Relaxed structures from a DFT study of WCl6 adsorbed on bare W(110)

They can include metastable forms and reference structures, such as a clean host or a free molecule. Learned potentials proposed many of the starting structures, and made any amorphous part.

A slab (Cl6W65), relaxed in r2SCAN+rVV10 with the first 32 atoms held:
71
Lattice="10.9511 0 0 -3.6504 10.3248 0 0 0 28" pbc="T T F"
W 0.913 1.291 5
W 3.65 1.291 5
W 6.388 1.291 5
W 9.126 1.291 5
W 0 3.872 5
W 2.738 3.872 5
W 5.476 3.872 5
W 8.213 3.872 5
W -0.913 6.453 5
W 1.825 6.453 5
W 4.563 6.453 5
W 7.301 6.453 5
W -1.825 9.034 5
W 0.913 9.034 5
W 3.65 9.034 5
W 6.388 9.034 5
W 0 0 7.235
W 2.738 0 7.235
W 5.476 0 7.235
W 8.213 0 7.235
W -0.913 2.581 7.235
W 1.825 2.581 7.235
W 4.563 2.581 7.235
W 7.301 2.581 7.235
W -1.825 5.162 7.235
W 0.913 5.162 7.235
W 3.65 5.162 7.235
W 6.388 5.162 7.235
W -2.738 7.744 7.235
W 0 7.744 7.235
W 2.738 7.744 7.235
W 5.476 7.744 7.235
W 0.907 1.284 9.466
W 3.634 1.299 9.478
W 6.369 1.304 9.479
W 9.114 1.293 9.471
W 0.013 3.86 9.479
W 2.738 3.872 9.495
W 5.462 3.884 9.478
W 8.213 3.872 9.471
W -0.893 6.439 9.48
W 1.842 6.445 9.478
W 4.568 6.459 9.466
W 7.313 6.45 9.472
W -1.819 9.024 9.474
W 0.912 9.034 9.471
W 3.644 9.044 9.473
W 6.388 9.034 9.479
W 8.198 0.011 11.642
W 7.304 2.588 11.627
W 10 2.557 11.616
W 6.428 5.186 11.617
W 9.124 5.156 11.628
W -2.724 7.733 11.642
W 0.006 7.748 11.627
W 2.742 7.785 11.617
W 5.497 7.773 11.604
W -0.916 10.282 11.619
W 1.819 10.319 11.625
W 7.277 10.296 11.604
W 1.78 2.516 11.697
W 4.567 2.583 11.72
W 0.907 5.161 11.725
W 3.697 5.226 11.698
Cl 1.56 1.978 14.045
Cl 3.969 5.71 14.051
Cl 4.677 2.539 14.177
Cl 0.856 5.147 14.186
W 2.77 3.841 14.96
Cl 1.339 3.416 16.72
Cl 4.206 4.263 16.717

A slab (Cl6W65), relaxed in r2SCAN+rVV10 with the first 32 atoms held:
71
Lattice="10.9511 0 0 -3.6504 10.3248 0 0 0 28" pbc="T T F"
W 0.913 1.291 5
W 3.65 1.291 5
W 6.388 1.291 5
W 9.126 1.291 5
W 0 3.872 5
W 2.738 3.872 5
W 5.476 3.872 5
W 8.213 3.872 5
W -0.913 6.453 5
W 1.825 6.453 5
W 4.563 6.453 5
W 7.301 6.453 5
W -1.825 9.034 5
W 0.913 9.034 5
W 3.65 9.034 5
W 6.388 9.034 5
W 0 0 7.235
W 2.738 0 7.235
W 5.476 0 7.235
W 8.213 0 7.235
W -0.913 2.581 7.235
W 1.825 2.581 7.235
W 4.563 2.581 7.235
W 7.301 2.581 7.235
W -1.825 5.162 7.235
W 0.913 5.162 7.235
W 3.65 5.162 7.235
W 6.388 5.162 7.235
W -2.738 7.744 7.235
W 0 7.744 7.235
W 2.738 7.744 7.235
W 5.476 7.744 7.235
W 0.887 1.262 9.444
W 3.653 1.284 9.471
W 6.376 1.296 9.47
W 9.122 1.288 9.486
W -0.002 3.862 9.483
W 2.75 3.891 9.47
W 5.466 3.875 9.494
W 8.223 3.857 9.472
W 7.304 6.449 9.482
W -0.906 6.451 9.489
W 1.842 6.469 9.476
W 4.563 6.459 9.491
W -1.819 9.025 9.486
W 0.918 9.038 9.457
W 3.663 9.037 9.49
W 6.389 9.026 9.463
W 5.467 0.004 11.624
W 8.219 0.028 11.616
W 10.938 0.001 11.629
W 1.802 2.521 11.557
W 7.291 2.598 11.632
W 6.433 5.136 11.61
W 2.656 7.779 11.649
W 8.138 7.769 11.648
W -0.851 10.305 11.647
W 4.605 2.573 11.696
W 0.933 5.131 11.691
W -1.807 5.182 11.686
W 0.027 7.734 11.683
W 5.503 7.716 11.659
W 9.999 2.637 11.751
W 3.653 5.122 11.766
Cl 1.56 0.879 13.623
Cl -1.524 6.912 13.567
Cl 3.984 7.01 13.572
W 1.244 3.672 13.765
Cl 3.768 3.627 13.935
Cl -0.921 2.867 14.307
Cl 1.338 5.467 15.214

A slab (Cl6W65), relaxed in r2SCAN+rVV10 with the first 32 atoms held:
71
Lattice="10.9511 0 0 -3.6504 10.3248 0 0 0 28" pbc="T T F"
W 0.913 1.291 5
W 3.65 1.291 5
W 6.388 1.291 5
W 9.126 1.291 5
W 0 3.872 5
W 2.738 3.872 5
W 5.476 3.872 5
W 8.213 3.872 5
W -0.913 6.453 5
W 1.825 6.453 5
W 4.563 6.453 5
W 7.301 6.453 5
W -1.825 9.034 5
W 0.913 9.034 5
W 3.65 9.034 5
W 6.388 9.034 5
W 0 0 7.235
W 2.738 0 7.235
W 5.476 0 7.235
W 8.213 0 7.235
W -0.913 2.581 7.235
W 1.825 2.581 7.235
W 4.563 2.581 7.235
W 7.301 2.581 7.235
W -1.825 5.162 7.235
W 0.913 5.162 7.235
W 3.65 5.162 7.235
W 6.388 5.162 7.235
W -2.738 7.744 7.235
W 0 7.744 7.235
W 2.738 7.744 7.235
W 5.476 7.744 7.235
W -0.028 3.834 9.428
W 1.842 6.491 9.426
W 0.921 1.282 9.476
W 3.626 1.301 9.472
W 6.384 1.3 9.49
W 9.116 1.294 9.471
W 2.738 3.872 9.485
W 5.461 3.886 9.502
W 8.196 3.882 9.489
W -0.909 6.448 9.476
W 4.576 6.452 9.492
W 7.313 6.453 9.472
W -1.81 9.021 9.474
W 0.904 9.042 9.473
W 3.659 9.043 9.489
W 6.387 9.039 9.489
W 0.904 5.157 11.508
W 2.736 0.005 11.629
W 5.425 0.042 11.61
W 10.011 2.549 11.59
W -2.726 7.73 11.62
W 2.733 7.806 11.609
W -3.638 10.308 11.612
W 8.186 0.023 11.678
W 7.34 2.522 11.66
W 4.505 2.605 11.682
W 3.599 5.198 11.746
W 6.361 5.183 11.68
W 9.11 5.178 11.735
W 5.536 7.698 11.669
W 1.835 2.557 11.753
W 0.003 7.783 11.752
Cl 6.062 3.463 13.55
Cl 4.253 8.627 13.573
W 0.881 5.149 13.856
Cl 1.125 2.783 14.196
Cl 0.592 7.503 14.224
Cl -1.476 4.891 14.259
Cl 3.249 5.354 14.291

A slab (Cl6W65), relaxed in r2SCAN+rVV10 with the first 32 atoms held:
71
Lattice="10.9511 0 0 -3.6504 10.3248 0 0 0 28" pbc="T T F"
W 0.913 1.291 5
W 3.65 1.291 5
W 6.388 1.291 5
W 9.126 1.291 5
W 0 3.872 5
W 2.738 3.872 5
W 5.476 3.872 5
W 8.213 3.872 5
W -0.913 6.453 5
W 1.825 6.453 5
W 4.563 6.453 5
W 7.301 6.453 5
W -1.825 9.034 5
W 0.913 9.034 5
W 3.65 9.034 5
W 6.388 9.034 5
W 0 0 7.235
W 2.738 0 7.235
W 5.476 0 7.235
W 8.213 0 7.235
W -0.913 2.581 7.235
W 1.825 2.581 7.235
W 4.563 2.581 7.235
W 7.301 2.581 7.235
W -1.825 5.162 7.235
W 0.913 5.162 7.235
W 3.65 5.162 7.235
W 6.388 5.162 7.235
W -2.738 7.744 7.235
W 0 7.744 7.235
W 2.738 7.744 7.235
W 5.476 7.744 7.235
W 0.893 1.268 9.441
W 3.636 1.288 9.475
W 6.372 1.295 9.458
W 9.113 1.298 9.473
W 0.006 3.86 9.486
W 2.746 3.87 9.477
W 5.467 3.886 9.482
W 8.216 3.872 9.487
W 1.841 6.435 9.527
W -0.897 6.455 9.48
W 4.559 6.47 9.475
W 7.313 6.452 9.472
W -1.822 9.026 9.468
W 0.914 9.031 9.486
W 3.654 9.044 9.464
W 6.386 9.034 9.478
W 5.482 0.019 11.604
W 8.201 -0.001 11.622
W 10.906 0.002 11.603
W -0.892 2.55 11.637
W 6.381 5.213 11.611
W 8.217 7.714 11.632
W 5.463 7.758 11.613
W 1.802 2.576 11.651
W 4.603 2.599 11.687
W 7.304 2.594 11.653
W 0.968 5.144 11.726
W -1.825 5.179 11.661
W -0.067 7.79 11.652
W 2.76 7.773 11.679
W -0.889 10.291 11.655
W 3.719 5.16 11.804
Cl 8.804 3.456 13.568
Cl 1.192 7.005 13.564
Cl 1.909 1.047 13.808
W 2.798 3.473 13.83
Cl 4.844 2.33 14.19
Cl 3.994 5.508 14.262
Cl 1.083 4.039 15.242

A slab (Cl6W65, net moment 0.7 μB), relaxed in r2SCAN+rVV10 with the first 32 atoms held:
71
Lattice="10.9511 0 0 -3.6504 10.3248 0 0 0 28" pbc="T T F"
W 0.913 1.291 5
W 3.65 1.291 5
W 6.388 1.291 5
W 9.126 1.291 5
W 0 3.872 5
W 2.738 3.872 5
W 5.476 3.872 5
W 8.213 3.872 5
W -0.913 6.453 5
W 1.825 6.453 5
W 4.563 6.453 5
W 7.301 6.453 5
W -1.825 9.034 5
W 0.913 9.034 5
W 3.65 9.034 5
W 6.388 9.034 5
W 0 0 7.235
W 2.738 0 7.235
W 5.476 0 7.235
W 8.213 0 7.235
W -0.913 2.581 7.235
W 1.825 2.581 7.235
W 4.563 2.581 7.235
W 7.301 2.581 7.235
W -1.825 5.162 7.235
W 0.913 5.162 7.235
W 3.65 5.162 7.235
W 6.388 5.162 7.235
W -2.738 7.744 7.235
W 0 7.744 7.235
W 2.738 7.744 7.235
W 5.476 7.744 7.235
W 6.388 9.034 9.442
W 0.904 1.276 9.472
W 3.635 1.303 9.491
W 6.363 1.307 9.477
W 9.119 1.288 9.473
W 0.007 3.854 9.482
W 2.738 3.871 9.501
W 5.469 3.889 9.482
W 8.213 3.872 9.479
W -0.887 6.437 9.476
W 1.841 6.44 9.491
W 4.572 6.468 9.472
W 7.308 6.455 9.473
W -1.82 9.025 9.471
W 0.912 9.034 9.455
W 3.645 9.043 9.471
W 5.475 0.02 11.619
W 8.216 0.042 11.609
W 7.28 2.579 11.633
W 9.982 2.615 11.637
W 6.445 5.129 11.637
W -1.804 5.164 11.633
W 0.001 7.723 11.619
W 5.523 7.747 11.618
W 8.211 7.701 11.609
W 2.686 7.838 11.611
W -0.861 10.231 11.612
W 7.253 10.321 11.618
W 1.772 2.566 11.719
W 3.704 5.179 11.719
W 4.505 2.648 11.823
W 0.971 5.095 11.822
Cl 1.424 0.654 13.476
Cl 4.051 7.089 13.475
W 2.738 3.875 13.935
Cl 4.471 2.116 14.196
Cl 1.005 5.637 14.193
Cl 1.367 2.848 15.537
Cl 4.099 4.901 15.546

A slab (Cl6W65), relaxed in rev-vdW-DF2 with the first 32 atoms held:
71
Lattice="10.9873 0 0 -3.6624 10.3589 0 0 0 28.0924" pbc="T T F"
W 0.916 1.295 5.016
W 3.662 1.295 5.016
W 6.409 1.295 5.016
W 9.156 1.295 5.016
W 0 3.885 5.016
W 2.747 3.885 5.016
W 5.494 3.885 5.016
W 8.24 3.885 5.016
W -0.916 6.474 5.016
W 1.831 6.474 5.016
W 4.578 6.474 5.016
W 7.325 6.474 5.016
W -1.831 9.064 5.016
W 0.916 9.064 5.016
W 3.662 9.064 5.016
W 6.409 9.064 5.016
W 0 0 7.259
W 2.747 0 7.259
W 5.494 0 7.259
W 8.24 0 7.259
W -0.916 2.59 7.259
W 1.831 2.59 7.259
W 4.578 2.59 7.259
W 7.325 2.59 7.259
W -1.831 5.179 7.259
W 0.916 5.179 7.259
W 3.662 5.179 7.259
W 6.409 5.179 7.259
W -2.747 7.77 7.259
W 0 7.77 7.259
W 2.747 7.77 7.259
W 5.494 7.77 7.259
W 0.944 1.321 9.465
W 3.681 1.277 9.492
W 6.418 1.289 9.5
W 9.168 1.284 9.503
W -0.008 3.896 9.49
W 2.755 3.886 9.515
W 5.498 3.878 9.512
W 8.236 3.891 9.499
W -0.939 6.48 9.493
W 1.817 6.48 9.51
W 4.566 6.461 9.499
W 7.307 6.485 9.514
W -1.831 9.068 9.518
W 0.911 9.067 9.529
W 3.674 9.054 9.536
W 6.404 9.058 9.498
W -0.922 2.64 11.641
W 1.822 2.627 11.615
W 7.383 2.551 11.649
W 2.726 0.031 11.707
W 5.478 0.039 11.7
W 0.034 0.052 11.657
W 4.612 2.544 11.694
W 6.426 5.121 11.672
W 0.894 5.169 11.664
W 3.587 5.202 11.667
W 9.14 5.173 11.659
W 2.773 7.712 11.688
W 8.242 7.744 11.744
W -0.046 7.776 11.694
W 8.285 0.022 11.771
W 5.475 7.742 11.785
Cl 4.88 4.262 13.589
Cl 1.486 8.653 13.601
W 6.607 9.156 13.779
Cl 1.298 0.395 13.917
Cl 8.464 0.305 14.316
Cl 4.979 7.463 14.279
Cl -2.63 7.608 14.293

A slab (Cl6W65), relaxed in vdW-DF2 with the first 32 atoms held:
71
Lattice="11.2424 0 0 -3.7475 10.5994 0 0 0 28.7448" pbc="T T F"
W 0.937 1.325 5.133
W 3.747 1.325 5.133
W 6.558 1.325 5.133
W 9.369 1.325 5.133
W 0 3.975 5.133
W 2.811 3.975 5.133
W 5.622 3.975 5.133
W 8.431 3.975 5.133
W -0.937 6.625 5.133
W 1.873 6.625 5.133
W 4.684 6.625 5.133
W 7.495 6.625 5.133
W -1.874 9.274 5.133
W 0.937 9.274 5.133
W 3.747 9.274 5.133
W 6.558 9.274 5.133
W 0 0 7.428
W 2.811 0 7.428
W 5.622 0 7.428
W 8.431 0 7.428
W -0.937 2.65 7.428
W 1.873 2.65 7.428
W 4.684 2.65 7.428
W 7.495 2.65 7.428
W -1.874 5.299 7.428
W 0.937 5.299 7.428
W 3.747 5.299 7.428
W 6.558 5.299 7.428
W -2.811 7.95 7.428
W 0 7.95 7.428
W 2.811 7.95 7.428
W 5.622 7.95 7.428
W 0.963 1.35 9.686
W 3.768 1.306 9.716
W 6.567 1.317 9.726
W 9.382 1.312 9.729
W -0.008 3.987 9.71
W 2.82 3.976 9.739
W 5.625 3.968 9.74
W 8.429 3.979 9.719
W -0.961 6.634 9.719
W 1.861 6.631 9.731
W 4.67 6.611 9.72
W 7.474 6.635 9.745
W -1.878 9.28 9.742
W 6.553 9.268 9.736
W 0.931 9.277 9.756
W 3.76 9.263 9.765
W 0.037 0.049 11.949
W 7.562 2.616 11.919
W -0.939 2.7 11.91
W 1.865 2.686 11.876
W 6.583 5.244 11.94
W 0.913 5.283 11.931
W 3.662 5.333 11.943
W 9.351 5.289 11.928
W 2.789 0.036 11.966
W 8.476 0.033 12.049
W 5.602 0.055 11.972
W 4.727 2.591 11.969
W 2.845 7.879 11.957
W 8.44 7.924 12.026
W -0.056 7.952 11.962
W 5.601 7.925 12.068
Cl 4.937 4.341 13.96
Cl 1.566 8.831 13.968
W 6.742 9.329 14.124
Cl 1.249 0.414 14.374
Cl 8.688 0.31 14.719
Cl 5.104 7.609 14.738
Cl -2.697 7.764 14.686
